Relaxed point defects in CsBiS2 (R-3m)

Each is one defect in a periodic cell, named by the atoms that it adds and removes. Nearby atoms may have rearranged, and its site needn't be the most stable one. Unless it was free, the lattice is the bulk crystal's, which may come from another functional.

One S vacancy (Bi12Cs12S23, charge +2), loosely relaxed in r2SCAN+rVV10:
47
Lattice="-8.3061 2.3978 -8.0632 -2.0765 -8.3922 -8.0632 -10.3827 1.1989 8.0632" pbc="T T T"
Bi -10.369 -3.46 -12.206
S -6.237 -5.995 -10.574
S -8.307 -2.394 -10.575
S -12.449 -2.366 -10.55
Cs -16.613 -4.765 -8.086
Cs -4.186 -4.802 -8.073
Cs -10.348 -1.182 -8.084
Cs -6.251 -1.218 -8.071
Cs -12.465 -4.782 -8.03
Cs -8.269 -4.77 -8.02
Cs -8.311 2.395 -8.043
S -8.311 -7.178 -5.583
S -4.159 -7.184 -5.573
S -18.688 -3.589 -5.586
S -14.507 -3.59 -5.587
S -10.373 -3.603 -5.581
S -6.231 -3.594 -5.558
S -12.389 0.046 -5.575
S -8.307 -0.011 -5.571
Bi -10.324 -5.959 -4.067
Bi -10.535 1.113 -4.118
Bi -6.094 1.145 -4.139
Bi -14.466 -5.971 -4.003
Bi -6.236 -6.004 -4.044
Bi -12.495 -2.458 -3.99
Bi -16.612 -2.393 -4.036
Bi -8.322 -2.389 -4.047
Bi -14.608 1.204 -3.988
Bi -4.223 -2.438 -3.928
S -12.478 -4.787 -2.485
S -8.319 -4.802 -2.497
S -14.54 -1.198 -2.494
S -10.402 -1.186 -2.482
S -6.196 -1.197 -2.488
S -2.062 -1.189 -2.504
S -16.619 2.38 -2.485
S -12.462 2.379 -2.482
Cs -10.359 -3.607 -0.024
Cs -6.229 -3.594 -0.007
Cs -12.506 -0.026 0.002
Cs -8.302 -0.008 0.035
Cs -4.121 0.028 -0.02
S -12.454 -2.507 2.491
S -8.289 -2.375 2.478
S -10.39 1.201 2.468
S -14.623 1.259 2.49
Bi -10.331 -1.15 4.063

One S vacancy (Bi12Cs12S23, charge -2), relaxed in r2SCAN+rVV10:
47
Lattice="-8.3061 2.3978 -8.0632 -2.0765 -8.3922 -8.0632 -10.3827 1.1989 8.0632" pbc="T T T"
Bi -10.622 -3.747 -11.893
S -6.279 -6.021 -10.52
S -12.516 -2.356 -10.535
S -8.362 -2.434 -10.526
Cs -8.432 -4.869 -8.165
Cs -20.729 -4.774 -8.059
Cs -12.434 -4.778 -8.077
Cs -10.401 -1.146 -8.054
Cs -16.613 -4.787 -8.038
S -6.277 -3.613 -5.696
S -8.284 -7.206 -5.616
S -4.167 -7.229 -5.607
S -18.667 -3.578 -5.568
S -14.52 -3.601 -5.6
S -10.383 -3.562 -5.616
S -12.564 -0.059 -5.602
S -8.343 0.024 -5.583
Bi -4.092 -2.359 -4.174
Bi -14.589 -6.002 -4.094
Bi -6.287 -6.003 -4.063
Bi -16.781 -2.49 -4.062
Bi -8.349 -2.428 -4.067
Bi -10.445 -6.028 -3.986
Bi -12.481 -2.315 -4.044
Bi -14.478 1.142 -4.048
Bi -6.473 1.075 -3.784
Bi -9.941 1.469 -3.81
S -12.414 -4.808 -2.463
S -8.292 -4.785 -2.503
S -6.21 -1.273 -2.472
S -14.49 -1.167 -2.453
S -10.316 -1.197 -2.489
S -2.108 -1.215 -2.52
S -16.598 2.45 -2.464
S -12.422 2.469 -2.488
Cs -12.356 0.068 -0.087
Cs -14.476 -3.583 0.001
Cs -10.373 -3.6 0.019
Cs -6.27 -3.625 -0.005
Cs -8.283 -0.006 -0.008
Cs -4.127 -0.043 0.009
Cs -16.587 0.052 -0.001
S -12.376 -2.201 2.397
S -14.335 1.167 2.405
S -8.297 -2.382 2.468
S -10.333 1.226 2.473
Bi -10.42 -1.238 3.968

One S vacancy (Bi12Cs12S23, charge +1, atomic moments summing to 0.5 μB), relaxed in r2SCAN+rVV10:
47
Lattice="-8.3061 2.3978 -8.0632 -2.0765 -8.3922 -8.0632 -10.3827 1.1989 8.0632" pbc="T T T"
Bi -10.386 -3.602 -12.145
S -6.232 -5.985 -10.565
S -12.462 -2.375 -10.563
S -8.299 -2.398 -10.566
Cs -16.616 -4.773 -8.081
Cs -12.447 -4.797 -8.063
Cs -8.3 -4.789 -8.059
Cs -4.158 -4.802 -8.072
Cs -14.517 -1.185 -8.053
Cs -10.368 -1.179 -8.077
Cs -6.239 -1.195 -8.071
S -8.306 -7.184 -5.594
S -4.139 -7.194 -5.586
S -18.71 -3.605 -5.591
S -14.514 -3.597 -5.595
S -10.374 -3.598 -5.593
S -6.242 -3.599 -5.582
S -8.304 0.015 -5.584
S -12.381 0.048 -5.533
Bi -10.374 -5.988 -4.06
Bi -6.235 1.202 -4.076
Bi -14.517 -5.97 -4.021
Bi -6.246 -6 -4.036
Bi -16.611 -2.393 -4.029
Bi -12.46 -2.409 -4.015
Bi -8.322 -2.402 -4.037
Bi -4.2 -2.422 -3.965
Bi -14.548 1.207 -4.015
Bi -10.365 1.211 -4.038
S -12.465 -4.788 -2.494
S -8.308 -4.795 -2.502
S -14.544 -1.201 -2.496
S -10.391 -1.189 -2.481
S -6.212 -1.206 -2.499
S -2.084 -1.2 -2.502
S -16.611 2.392 -2.493
S -12.459 2.392 -2.481
Cs -10.367 -3.609 -0.019
Cs -12.512 -0.028 0.031
Cs -8.305 0.013 0.002
Cs -4.129 0.008 -0.013
S -12.436 -2.518 2.519
S -8.298 -2.376 2.469
S -10.388 1.2 2.46
S -14.629 1.282 2.519
Bi -10.354 -1.191 4.043
Cs -10.385 1.198 8.042

One S vacancy (Bi12Cs12S23, charge -1, atomic moments summing to 0.6 μB), relaxed in r2SCAN+rVV10:
47
Lattice="-8.3061 2.3978 -8.0632 -2.0765 -8.3922 -8.0632 -10.3827 1.1989 8.0632" pbc="T T T"
Bi -10.508 -3.736 -11.97
S -12.485 -2.388 -10.552
S -6.257 -5.996 -10.529
S -8.325 -2.423 -10.528
Cs -12.42 -4.796 -8.083
Cs -8.39 -4.843 -8.112
Cs -10.399 -1.158 -8.057
Cs -16.612 -4.795 -8.047
S -6.254 -3.605 -5.65
S -8.285 -7.204 -5.613
S -4.128 -7.224 -5.578
S -14.52 -3.599 -5.603
S -10.383 -3.567 -5.614
S -12.546 -0.047 -5.597
S -8.321 0.042 -5.571
S -18.701 -3.601 -5.55
Bi -14.587 -5.994 -4.071
Bi -4.115 -2.371 -4.111
Bi -12.46 -2.335 -4.057
Bi -14.485 1.171 -4.058
Bi -10.434 -6.022 -4.012
Bi -6.266 -5.993 -4.037
Bi -16.693 -2.442 -4.042
Bi -8.327 -2.421 -4.041
Bi -6.411 1.168 -3.893
Bi -10.116 1.359 -3.924
S -12.426 -4.806 -2.484
S -8.285 -4.782 -2.497
S -14.531 -1.193 -2.476
S -10.335 -1.183 -2.487
S -6.232 -1.224 -2.489
S -2.095 -1.206 -2.499
S -16.607 2.437 -2.484
S -12.425 2.438 -2.487
Cs -12.437 -7.179 -0.016
Cs -14.495 -3.602 0.002
Cs -10.382 -3.594 0.015
Cs -6.241 -3.602 -0.015
Cs -16.601 0.044 0.001
Cs -12.43 0.02 -0.041
Cs -8.289 0.034 -0.02
Cs -4.13 -0.032 0.007
S -8.303 -2.379 2.463
S -12.416 -2.296 2.455
S -14.428 1.186 2.456
S -10.355 1.214 2.471
Bi -10.413 -1.242 3.994

One Cs vacancy (Bi12Cs11S24, charge -1), relaxed in r2SCAN+rVV10:
47
Lattice="-8.3061 2.3978 -8.0632 -2.0765 -8.3922 -8.0632 -10.3827 1.1989 8.0632" pbc="T T T"
Bi -10.38 -3.607 -12.078
S -10.386 -5.995 -10.512
S -6.199 -5.999 -10.542
S -12.444 -2.368 -10.528
S -8.295 -2.372 -10.546
Cs -16.787 -4.798 -8.065
Cs -12.473 -4.76 -8.068
Cs -8.287 -4.783 -8.077
Cs -10.282 -1.042 -8.073
S -8.25 -7.2 -5.616
S -14.559 -3.584 -5.607
S -6.223 -3.594 -5.608
S -10.361 -3.549 -5.614
S -12.432 0.009 -5.586
S -4.126 -7.211 -5.528
S -18.701 -3.608 -5.531
S -8.304 0.028 -5.527
Bi -14.517 -6.001 -4.056
Bi -10.368 -5.987 -4.058
Bi -6.213 -6 -4.041
Bi -16.628 -2.412 -4.04
Bi -12.455 -2.411 -4.038
Bi -8.3 -2.379 -4.038
Bi -4.129 -2.39 -4.036
Bi -14.545 1.207 -4.033
Bi -10.387 1.193 -4.017
Bi -6.228 1.204 -4.016
S -12.448 -4.824 -2.546
S -8.322 -4.806 -2.488
S -14.53 -1.197 -2.468
S -10.392 -1.245 -2.459
S -6.195 -1.206 -2.466
S -2.052 -1.186 -2.545
S -16.626 2.414 -2.55
S -12.504 2.407 -2.461
Cs -10.472 -3.753 -0.002
Cs -14.463 -3.712 -0.005
Cs -6.223 -3.595 -0.007
Cs -12.467 -0.006 0.002
Cs -8.281 -0.029 -0.006
Cs -3.967 0.003 -0.008
Cs -16.676 0.117 -0.007
S -10.369 1.205 2.439
S -12.46 -2.417 2.47
S -8.311 -2.427 2.455
S -14.556 1.204 2.472
Bi -10.378 -1.195 4.006

One Bi vacancy (Bi11Cs12S24, charge -3), loosely relaxed in r2SCAN+rVV10:
47
Lattice="-8.3061 2.3978 -8.0632 -2.0765 -8.3922 -8.0632 -10.3827 1.1989 8.0632" pbc="T T T"
Bi -10.385 -3.594 -12.099
S -10.382 -6 -10.515
S -6.277 -5.96 -10.546
S -8.295 -2.465 -10.545
S -12.378 -2.384 -10.515
Cs -16.668 -4.782 -8.133
Cs -4.254 -4.811 -8.055
Cs -6.291 -1.288 -8.054
Cs -14.423 -1.135 -8.053
Cs -10.319 -1.118 -8.079
Cs -12.402 -4.818 -8.002
Cs -8.374 -4.841 -7.979
S -8.161 -7.253 -5.609
S -4.101 -7.237 -5.588
S -18.688 -3.6 -5.62
S -14.505 -3.6 -5.643
S -6.259 -3.621 -5.558
S -10.361 -3.45 -5.609
S -12.401 0.027 -5.578
S -8.315 0.063 -5.59
Bi -14.4 -5.982 -4.066
Bi -10.371 1.196 -4.08
Bi -6.361 -6.024 -4.008
Bi -12.412 -2.483 -4.038
Bi -8.392 -2.511 -4.005
Bi -16.623 -2.407 -3.992
Bi -4.15 -2.404 -4.035
Bi -6.225 1.19 -4.035
Bi -14.576 1.277 -4.033
S -12.602 -4.743 -2.465
S -14.591 -1.234 -2.496
S -2.044 -1.182 -2.51
S -6.172 -1.143 -2.455
S -16.63 2.241 -2.463
S -8.175 -4.722 -2.425
S -10.391 -1.227 -2.428
S -12.489 2.392 -2.425
Cs -12.389 -7.155 -0.094
Cs -10.397 -3.657 -0.071
Cs -12.568 -0.071 -0.016
Cs -4.047 0.009 -0.015
Cs -8.289 0.055 0.063
S -12.511 -2.464 2.446
S -8.294 -2.377 2.422
S -10.511 1.118 2.417
S -14.615 1.177 2.445
Bi -10.295 -1.097 3.997

One interstitial S atom (Bi12Cs12S25, charge -2), relaxed in r2SCAN+rVV10:
49
Lattice="-8.3061 2.3978 -8.0632 -2.0765 -8.3922 -8.0632 -10.3827 1.1989 8.0632" pbc="T T T"
Bi -10.396 -3.715 -11.947
S -6.24 -5.996 -10.514
S -12.423 -2.363 -10.515
S -8.315 -2.405 -10.514
S -10.7 -6.176 -10.264
Cs -8.38 -4.84 -8.063
Cs -20.724 -4.773 -8.035
Cs -16.639 -4.768 -8.03
Cs -12.575 -4.729 -7.991
Cs -10.367 -1.211 -8.016
Cs -14.44 -1.142 -7.984
S -6.147 -3.545 -5.678
S -8.277 -7.156 -5.556
S -14.57 -3.629 -5.572
S -10.327 -3.588 -5.553
S -12.485 -0.014 -5.559
S -4.11 -7.279 -5.536
S -18.723 -3.621 -5.532
S -8.36 0.078 -5.537
Bi -14.52 -6.161 -4.164
Bi -4.026 -2.31 -4.204
Bi -12.45 -2.48 -4.057
Bi -14.607 1.25 -4.062
Bi -6.147 -5.89 -3.998
Bi -16.681 -2.449 -3.988
Bi -8.181 -2.375 -4.002
Bi -10.378 1.202 -4.007
Bi -10.26 -5.924 -3.906
Bi -6.337 1.243 -3.881
S -12.459 -4.803 -2.473
S -10.285 -1.377 -2.534
S -14.608 -1.246 -2.524
S -16.623 2.398 -2.476
S -12.563 2.58 -2.538
S -8.017 -4.627 -2.381
S -6.179 -1.184 -2.447
S -2.06 -1.191 -2.348
Cs -12.376 0.053 -0.659
Cs -14.521 -3.622 -0.024
Cs -10.367 -3.637 0.033
Cs -16.63 0.021 -0.029
Cs -4.155 0.024 0.048
Cs -8.319 -0.131 0.075
S -12.445 0.004 2.349
S -8.349 -2.411 2.492
S -12.486 -2.911 2.569
S -14.999 1.423 2.566
S -9.942 1.463 2.598
Bi -10.528 -1.135 3.904

One interstitial Cs atom (Bi12Cs13S24, charge +1), loosely relaxed in r2SCAN+rVV10:
49
Lattice="-8.3061 2.3978 -8.0632 -2.0765 -8.3922 -8.0632 -10.3827 1.1989 8.0632" pbc="T T T"
Bi -10.358 -3.663 -11.926
S -6.271 -6.026 -10.451
S -8.354 -2.414 -10.451
S -12.52 -2.325 -10.488
S -10.53 -6.081 -10.292
Cs -4.186 -5.143 -8.081
Cs -6.547 -1.05 -8.081
Cs -16.649 -4.763 -7.992
Cs -8.299 -4.788 -7.996
Cs -20.68 -4.746 -8.022
Cs -14.626 -1.252 -7.987
Cs -10.409 -1.131 -8.008
Cs -12.429 -4.356 -7.881
S -6.052 -3.492 -5.7
S -4.103 -7.281 -5.512
S -8.274 -7.161 -5.535
S -14.601 -3.591 -5.475
S -10.338 -3.583 -5.537
S -12.472 -0.007 -5.539
S -8.358 0.083 -5.513
S -18.714 -3.611 -5.413
Bi -8.273 -2.458 -4.052
Bi -10.344 1.219 -4.131
Bi -14.573 -5.998 -3.96
Bi -10.406 -6.006 -4.008
Bi -6.265 -5.934 -4.049
Bi -12.439 -2.414 -3.969
Bi -14.54 1.223 -3.97
Bi -16.604 -2.393 -3.937
Bi -4.211 -2.435 -3.856
Bi -6.272 1.257 -3.863
S -12.431 -4.802 -2.463
S -8.295 -4.79 -2.517
S -10.251 -1.47 -2.531
S -16.608 2.425 -2.466
S -12.626 2.647 -2.532
S -6.192 -1.288 -2.428
S -14.5 -1.181 -2.407
S -2.048 -1.184 -2.407
Cs -11.057 0.811 -0.653
Cs -10.373 -3.647 0.071
Cs -4.106 -0.056 0.057
Cs -7.913 -0.196 0.18
Cs -13.613 -0.671 0.687
S -10.432 1.175 2.525
S -8.332 -2.457 2.587
S -12.353 -2.651 2.667
S -14.697 1.415 2.67
Bi -10.408 -1.235 4.104

One interstitial Bi atom (Bi13Cs12S24, charge +5), loosely relaxed in r2SCAN+rVV10:
49
Lattice="-8.3061 2.3978 -8.0632 -2.0765 -8.3922 -8.0632 -10.3827 1.1989 8.0632" pbc="T T T"
Bi -10.415 -3.729 -12.099
S -10.329 -5.964 -10.588
S -6.222 -5.869 -10.519
S -12.619 -2.493 -10.486
S -8.191 -2.456 -10.518
Cs -12.476 -4.829 -8.074
Cs -10.347 -1.25 -8.092
Cs -8.329 -4.811 -8.038
Cs -16.563 -4.739 -8.045
Cs -4.209 -4.729 -8.032
Cs -6.205 -1.277 -8.032
Cs -14.562 -1.214 -8.024
S -12.369 0.052 -5.659
S -8.372 -7.187 -5.582
S -4.11 -7.16 -5.588
S -10.411 -3.659 -5.583
S -6.352 -3.665 -5.552
S -14.491 -3.523 -5.571
S -8.259 0.019 -5.587
S -18.789 -3.654 -5.544
Bi -6.287 -6.121 -4.076
Bi -8.446 -2.386 -4.076
Bi -12.393 -2.269 -4.065
Bi -14.388 1.194 -4.065
Bi -10.389 1.194 -4.133
Bi -10.245 -5.915 -4.005
Bi -16.598 -2.39 -4.046
Bi -6.362 1.239 -4.035
Bi -14.464 -5.396 -3.77
Bi -4.714 -2.72 -3.792
S -14.569 -1.218 -2.59
S -8.356 -4.826 -2.525
S -10.364 -1.16 -2.54
S -2.109 -1.217 -2.501
S -12.417 2.397 -2.54
S -12.421 -4.596 -2.408
S -6.394 -1.289 -2.424
S -16.415 2.332 -2.406
Cs -12.51 -0.026 -0.374
Cs -12.445 -7.185 -0.047
Cs -10.311 -3.581 0.016
Cs -8.343 0.002 -0.011
Cs -4.177 0.055 -0.028
S -12.454 -2.363 2.392
S -14.502 1.182 2.387
S -10.421 1.175 2.429
S -8.218 -2.398 2.493
Bi -12.475 -0.012 3.105
Bi -9.82 -1.435 4.296

One interstitial Bi atom (Bi13Cs12S24, charge +3), loosely relaxed in r2SCAN+rVV10:
49
Lattice="-8.3061 2.3978 -8.0632 -2.0765 -8.3922 -8.0632 -10.3827 1.1989 8.0632" pbc="T T T"
Bi -10.423 -3.687 -12.12
S -10.429 -6.04 -10.513
S -6.207 -5.898 -10.512
S -12.581 -2.443 -10.497
S -8.202 -2.42 -10.504
Cs -12.493 -4.765 -8.072
Cs -8.364 -4.828 -8.067
Cs -10.351 -1.2 -8.097
Cs -4.219 -4.753 -8.025
Cs -16.598 -4.741 -8.038
Cs -6.207 -1.267 -8.014
Cs -14.547 -1.201 -8.029
S -8.344 -7.18 -5.579
S -4.106 -7.2 -5.572
S -6.347 -3.657 -5.571
S -10.384 -3.631 -5.578
S -14.525 -3.514 -5.57
S -12.395 0.039 -5.64
S -8.285 0.036 -5.573
S -18.768 -3.645 -5.522
Bi -10.314 -5.947 -4.051
Bi -12.395 -2.271 -4.065
Bi -14.389 1.191 -4.069
Bi -10.321 1.23 -4.078
Bi -6.309 -6.068 -4.037
Bi -16.604 -2.403 -4.036
Bi -8.413 -2.424 -4.037
Bi -6.321 1.21 -4.047
Bi -14.476 -5.49 -3.822
Bi -4.626 -2.663 -3.845
S -14.549 -1.21 -2.565
S -2.089 -1.201 -2.551
S -8.276 -4.781 -2.497
S -10.371 -1.216 -2.512
S -12.463 2.423 -2.517
S -12.45 -4.633 -2.425
S -6.333 -1.273 -2.427
S -16.471 2.324 -2.425
Cs -12.482 -0.002 -0.385
Cs -12.449 -7.186 -0.041
Cs -10.324 -3.616 0.026
Cs -8.324 -0.043 0.009
Cs -4.141 0.032 -0.032
S -12.489 -2.628 2.421
S -14.697 1.284 2.433
S -10.199 1.348 2.421
S -8.228 -2.428 2.499
Bi -12.443 -0.022 2.938
Bi -9.906 -1.416 4.258

One interstitial Bi atom (Bi13Cs12S24, charge +4, atomic moments summing to 0.6 μB), loosely relaxed in r2SCAN+rVV10:
49
Lattice="-8.3061 2.3978 -8.0632 -2.0765 -8.3922 -8.0632 -10.3827 1.1989 8.0632" pbc="T T T"
Bi -10.415 -3.709 -12.105
S -10.372 -5.989 -10.55
S -6.214 -5.881 -10.523
S -12.603 -2.468 -10.487
S -8.2 -2.441 -10.523
Cs -12.48 -4.809 -8.068
Cs -8.338 -4.816 -8.05
Cs -10.349 -1.228 -8.097
Cs -16.575 -4.731 -8.044
Cs -4.211 -4.743 -8.03
Cs -6.215 -1.274 -8.03
Cs -14.559 -1.213 -8.022
S -8.354 -7.184 -5.579
S -4.116 -7.176 -5.583
S -6.343 -3.662 -5.561
S -10.399 -3.644 -5.58
S -14.498 -3.523 -5.572
S -12.375 0.048 -5.644
S -8.274 0.023 -5.583
S -18.777 -3.649 -5.533
Bi -6.293 -6.098 -4.059
Bi -8.43 -2.402 -4.06
Bi -12.398 -2.272 -4.067
Bi -14.395 1.19 -4.067
Bi -10.351 1.217 -4.108
Bi -10.274 -5.932 -4.02
Bi -16.6 -2.391 -4.043
Bi -6.344 1.226 -4.041
Bi -14.463 -5.448 -3.8
Bi -4.674 -2.697 -3.81
S -14.56 -1.214 -2.573
S -8.327 -4.808 -2.516
S -10.368 -1.183 -2.527
S -2.096 -1.208 -2.514
S -12.438 2.404 -2.527
S -12.43 -4.618 -2.418
S -6.365 -1.288 -2.424
S -16.442 2.334 -2.417
Cs -12.501 -0.022 -0.362
Cs -12.446 -7.186 -0.041
Cs -10.308 -3.596 0.019
Cs -8.329 -0.012 -0.005
Cs -4.16 0.043 -0.034
S -12.457 -2.512 2.408
S -10.301 1.246 2.435
S -14.633 1.255 2.406
S -8.222 -2.403 2.491
Bi -12.483 -0.016 3.025
Bi -9.869 -1.41 4.264

One interstitial Bi atom (Bi13Cs12S24, charge +2, atomic moments summing to 0.7 μB), loosely relaxed in r2SCAN+rVV10:
49
Lattice="-8.3061 2.3978 -8.0632 -2.0765 -8.3922 -8.0632 -10.3827 1.1989 8.0632" pbc="T T T"
Bi -10.463 -3.726 -12.133
S -6.27 -5.992 -10.587
S -12.563 -2.38 -10.556
S -10.405 -6.092 -10.546
S -8.339 -2.669 -10.445
Cs -12.446 -4.634 -8.161
Cs -4.371 -4.821 -8.144
Cs -10.381 -1.179 -8.094
Cs -8.406 -4.919 -8.019
Cs -16.523 -4.721 -7.979
Cs -6.202 -1.191 -7.991
S -8.334 -7.192 -5.573
S -4.179 -7.239 -5.588
S -18.744 -3.632 -5.573
S -6.383 -3.596 -5.595
S -14.545 -3.51 -5.573
S -10.384 -3.533 -5.578
S -12.439 0.034 -5.624
S -8.313 0.02 -5.618
Bi -14.345 1.242 -4.064
Bi -10.318 1.219 -4.074
Bi -6.265 1.164 -4.104
Bi -6.293 -6.004 -4.033
Bi -10.329 -5.87 -4.04
Bi -14.514 -5.653 -3.971
Bi -16.627 -2.492 -4.039
Bi -4.548 -2.539 -3.968
Bi -8.42 -2.39 -4.021
Bi -12.441 -2.302 -4.008
Bi -17.986 0.836 -3.501
S -12.478 -4.672 -2.456
S -8.269 -4.733 -2.472
S -14.597 -1.195 -2.533
S -10.425 -1.203 -2.465
S -6.305 -1.203 -2.459
S -2.109 -1.185 -2.527
S -12.419 2.456 -2.516
S -16.342 2.582 -2.376
Cs -12.578 0.076 -0.296
Cs -12.47 -7.136 -0.036
Cs -10.392 -3.603 0.034
Cs -6.26 -3.553 0.015
Cs -8.367 -0.028 0.031
Cs -4.161 0.009 -0.034
S -12.791 -2.771 2.333
S -10.228 1.629 2.349
S -8.264 -2.411 2.536
S -14.49 1.198 2.489
Bi -11.905 -0.37 3.034

S in place of one Cs atom (Bi12Cs11S25, charge +1), relaxed in r2SCAN+rVV10:
48
Lattice="-8.3061 2.3978 -8.0632 -2.0765 -8.3922 -8.0632 -10.3827 1.1989 8.0632" pbc="T T T"
Bi -10.513 -3.604 -11.999
S -6.222 -6.014 -10.556
S -8.301 -2.4 -10.611
S -10.395 -5.997 -10.51
S -12.469 -2.373 -10.53
Cs -4.083 -4.987 -8.073
Cs -16.747 -4.781 -8.098
Cs -12.492 -4.774 -8.086
Cs -8.302 -4.786 -8.098
Cs -14.507 -1.19 -8.063
Cs -10.305 -1.094 -8.127
S -7.644 2.028 -6.914
S -8.292 0.426 -5.758
S -19.019 -3.838 -5.739
S -8.255 -7.229 -5.637
S -6.252 -3.658 -5.609
S -14.537 -3.594 -5.618
S -10.366 -3.544 -5.627
S -12.429 0.006 -5.578
S -4.241 -7.177 -5.471
Bi -10.49 -6.062 -4.088
Bi -14.491 -6.018 -4.092
Bi -6.238 -5.986 -4.091
Bi -12.389 -2.433 -4.09
Bi -4.086 -2.396 -4.083
Bi -14.573 1.263 -4.114
Bi -8.318 -2.552 -4.006
Bi -16.454 -2.323 -4.033
Bi -10.515 1.261 -3.954
Bi -6.089 1.105 -3.819
S -12.445 -4.855 -2.566
S -2.047 -1.224 -2.582
S -16.641 2.422 -2.587
S -8.382 -4.68 -2.514
S -14.628 -1.277 -2.506
S -10.394 -1.245 -2.504
S -6.219 -1.205 -2.464
S -12.551 2.37 -2.458
Cs -10.504 -3.691 -0.026
Cs -12.524 -0.048 -0.02
Cs -8.319 -0.037 -0.02
Cs -3.925 -0.034 -0.012
Cs -16.675 0.094 -0.04
S -8.294 -2.458 2.43
S -10.401 1.205 2.411
S -12.502 -2.429 2.469
S -14.569 1.196 2.484
Bi -10.405 -1.256 4.01

S in place of one Cs atom (Bi12Cs11S25, charge +3), loosely relaxed in r2SCAN+rVV10:
48
Lattice="-8.3061 2.3978 -8.0632 -2.0765 -8.3922 -8.0632 -10.3827 1.1989 8.0632" pbc="T T T"
Bi -10.374 -3.605 -12.061
S -10.384 -5.988 -10.489
S -6.215 -6.001 -10.535
S -12.489 -2.381 -10.505
S -8.308 -2.374 -10.548
Cs -8.248 -4.756 -8.061
Cs -14.624 -1.261 -8.071
Cs -4.099 -4.885 -8.012
Cs -16.75 -4.769 -8.005
Cs -12.486 -4.785 -8.044
Cs -10.354 -1.129 -8.003
Cs -6.298 -1.081 -8.006
S -8.269 -7.203 -5.591
S -10.365 -3.552 -5.585
S -4.126 -7.231 -5.511
S -18.711 -3.609 -5.483
S -14.542 -3.621 -5.547
S -6.136 -3.525 -5.533
S -12.574 -0.054 -5.485
S -8.338 0.056 -5.498
Bi -14.64 -5.944 -4.256
Bi -10.202 -5.885 -4.259
Bi -16.71 -2.471 -3.957
Bi -4.331 -2.494 -4
Bi -12.482 -2.243 -3.978
Bi -14.443 1.141 -3.995
Bi -6.232 1.219 -3.989
Bi -10.237 1.303 -3.964
Bi -6.178 -6.054 -3.948
Bi -8.343 -2.321 -3.949
S -8.346 -4.817 -2.531
S -14.493 -1.16 -2.451
S -10.417 -1.246 -2.451
S -12.53 2.416 -2.453
S -6.225 -1.23 -2.434
S -12.422 -5.299 -2.256
S -1.641 -1.004 -2.257
Cs -12.463 0.012 0.031
Cs -8.315 -0.022 0.015
Cs -4.04 -0.001 0.04
Cs -10.42 -3.713 0.063
S -12.465 -2.41 2.509
S -8.305 -2.397 2.505
S -14.54 1.206 2.52
S -10.404 1.198 2.467
Bi -10.384 -1.342 3.797
S -8.639 0.204 5.708
S -10.329 1.152 6.518

S in place of one Cs atom (Bi12Cs11S25, charge -1), relaxed in r2SCAN+rVV10:
48
Lattice="-8.3061 2.3978 -8.0632 -2.0765 -8.3922 -8.0632 -10.3827 1.1989 8.0632" pbc="T T T"
Bi -10.38 -3.598 -12.061
S -6.19 -6.053 -10.516
S -10.425 -6.027 -10.466
S -12.468 -2.354 -10.498
S -8.285 -2.392 -10.512
Cs -16.996 -4.754 -8.056
Cs -8.309 -4.827 -8.064
Cs -14.573 -1.255 -8.057
Cs -10.256 -1.066 -8.072
Cs -6.336 -1.054 -8.063
Cs -12.518 -4.761 -8.03
Cs -4.127 -4.817 -8.044
S -8.17 -7.258 -5.659
S -10.392 -3.552 -5.568
S -6.311 -3.605 -5.604
S -12.412 -0.124 -5.577
S -4.12 -7.179 -5.458
S -14.552 -3.617 -5.55
S -8.313 0.026 -5.489
S -18.696 -3.592 -5.436
Bi -14.58 -6.1 -4.078
Bi -10.303 -6.095 -4.095
Bi -6.215 -6.034 -4.014
Bi -16.622 -2.462 -3.999
Bi -8.312 -2.418 -4.036
Bi -4.183 -2.442 -4.015
Bi -12.458 -2.267 -4.043
Bi -14.562 1.175 -4.017
Bi -6.226 1.169 -3.988
Bi -10.336 1.232 -3.946
S -2.107 -1.284 -2.622
S -16.572 2.355 -2.622
S -8.36 -4.843 -2.5
S -12.425 -5.15 -2.415
S -14.519 -1.151 -2.448
S -10.412 -1.19 -2.44
S -6.16 -1.233 -2.432
S -12.528 2.416 -2.428
S -12.477 -6.181 -0.623
Cs -10.441 -3.651 0.014
Cs -8.246 -0.083 0.016
Cs -12.503 0.01 0.028
Cs -3.725 -0.02 -0.005
S -10.38 1.149 2.423
S -12.458 -2.459 2.484
S -8.296 -2.479 2.483
S -14.615 1.205 2.465
Bi -10.4 -1.262 3.977

S in place of one Cs atom (Bi12Cs11S25, charge -3), relaxed in r2SCAN+rVV10:
48
Lattice="-8.3061 2.3978 -8.0632 -2.0765 -8.3922 -8.0632 -10.3827 1.1989 8.0632" pbc="T T T"
Bi -10.401 -3.602 -12.021
S -6.171 -6.01 -10.526
S -12.422 -2.307 -10.47
S -8.291 -2.338 -10.528
S -10.383 -5.997 -10.447
Cs -3.978 -5.097 -8.064
Cs -8.248 -4.76 -8.089
Cs -12.506 -4.717 -8.065
Cs -6.405 -0.898 -8.063
Cs -10.094 -0.771 -8.084
Cs -17.129 -4.834 -8.047
S -14.638 -3.586 -5.66
S -12.324 0.077 -5.681
S -8.208 -7.178 -5.64
S -6.298 -3.635 -5.619
S -10.319 -3.521 -5.64
S -4.216 -7.144 -5.353
S -18.653 -3.576 -5.357
S -8.292 -0.079 -5.354
Bi -14.528 -5.986 -4.109
Bi -10.325 -5.963 -4.076
Bi -12.478 -2.389 -4.083
Bi -4.138 -2.388 -4.072
Bi -14.536 1.173 -4.083
Bi -6.233 -5.974 -3.982
Bi -16.63 -2.413 -3.997
Bi -8.294 -2.409 -3.982
Bi -10.444 1.163 -3.993
Bi -6.239 1.185 -3.956
S -12.478 -4.716 -2.712
S -2.11 -1.221 -2.71
S -16.551 2.34 -2.714
S -8.437 -4.872 -2.387
S -10.448 -1.283 -2.426
S -14.466 -1.162 -2.447
S -6.131 -1.211 -2.406
S -12.564 2.382 -2.427
S -12.448 -7.188 -0.003
Cs -10.675 -4.03 0.016
Cs -6.229 -3.597 -0.001
Cs -8.263 -0.08 -0.002
Cs -12.516 -0.034 0.023
Cs -3.641 0.036 -0.021
S -8.347 -2.494 2.403
S -10.379 1.202 2.383
S -12.477 -2.459 2.462
S -14.596 1.21 2.459
Bi -10.368 -1.204 3.956
